Relaxed structures: Fm-3m Pt(111) on Pnnm FeP2(010)

2 cells of Pt(111) on 1 of FeP2(010), with [10-1] along [001]; the film is strained by +2.0% and −2.6% in the plane and +0.5% along its normal. The learned potential PET-MAD placed the film on the substrate, for up to three pairs of terminations. DFT then relaxed up to 6 Å on each side of the interface, with the rest of the substrate held and the rest of the film rigid, and the same atoms of each slab alone.

The interface (8 Fe, 16 P and 12 Pt atoms), relaxed in r2SCAN+rVV10:
36
Lattice="2.7108 0 0 0 4.9182 0 0 0 48" pbc="T T F"
P 0.001 4.105 6.882
Fe 1.354 2.541 7.716
P 0.001 0.899 8.328
P 1.355 3.309 9.699
Fe 0.001 0.005 10.414
P 1.356 1.607 11.143
P 0 4.078 12.47
Fe 1.355 2.459 13.204
P 0 0.84 13.939
P 1.355 3.299 15.28
Fe 0 0 16.015
P 1.355 1.619 16.75
P 0 4.078 18.091
Fe 1.355 2.459 18.826
P 0 0.84 19.56
P 1.355 3.299 20.902
Fe 0 0 21.636
P 1.355 1.619 22.371
P 0 4.069 23.71
Fe 1.356 2.453 24.445
P 0.001 0.841 25.176
P 1.356 3.332 26.505
Fe 0.001 0.026 27.189
P 1.357 1.638 27.945
Pt 0.002 2.41 29.749
Pt 1.357 4.819 29.728
Pt 0.002 0.721 32.07
Pt 1.358 3.196 32.078
Pt 1.358 1.609 34.34
Pt 0.003 4.069 34.357
Pt 1.36 0.034 36.6
Pt 0.004 2.493 36.6
Pt 0.007 0.864 38.858
Pt 1.362 3.323 38.858
Pt 1.365 1.688 41.156
Pt 0.009 4.147 41.156

The slab of Pnnm FeP2(010) alone (8 Fe and 16 P atoms), relaxed in r2SCAN+rVV10:
24
Lattice="2.7108 0 0 0 4.9182 0 0 0 34.56" pbc="T T F"
P 0.001 4.105 6.74
Fe 1.354 2.541 7.575
P 0.001 0.899 8.186
P 1.355 3.309 9.557
Fe 0.001 0.005 10.273
P 1.356 1.607 11.002
P 0 4.078 12.329
Fe 1.355 2.459 13.063
P 0 0.84 13.798
P 1.355 3.299 15.139
Fe 0 0 15.874
P 1.355 1.619 16.608
P 0 4.078 17.95
Fe 1.355 2.459 18.684
P 0 0.84 19.419
P 1.355 3.299 20.76
Fe 0 0 21.495
P 1.355 1.619 22.229
P 0 4.064 23.572
Fe 1.355 2.45 24.305
P 0 0.841 25.032
P 1.355 3.283 26.417
Fe 0 0.051 27.006
P 1.355 1.611 27.916

The strained slab of Fm-3m Pt(111) alone (12 Pt atoms), relaxed in r2SCAN+rVV10:
12
Lattice="2.7108 0 0 0 4.9182 0 0 0 25.6" pbc="T T F"
Pt 0.011 2.263 7.153
Pt 1.367 4.722 7.153
Pt 0.012 0.682 9.441
Pt 1.367 3.141 9.441
Pt 1.368 1.541 11.683
Pt 0.012 4 11.683
Pt 0.013 2.396 13.927
Pt 1.369 4.855 13.927
Pt 0.016 0.766 16.184
Pt 1.372 3.226 16.184
Pt 1.374 1.591 18.483
Pt 0.019 4.05 18.483
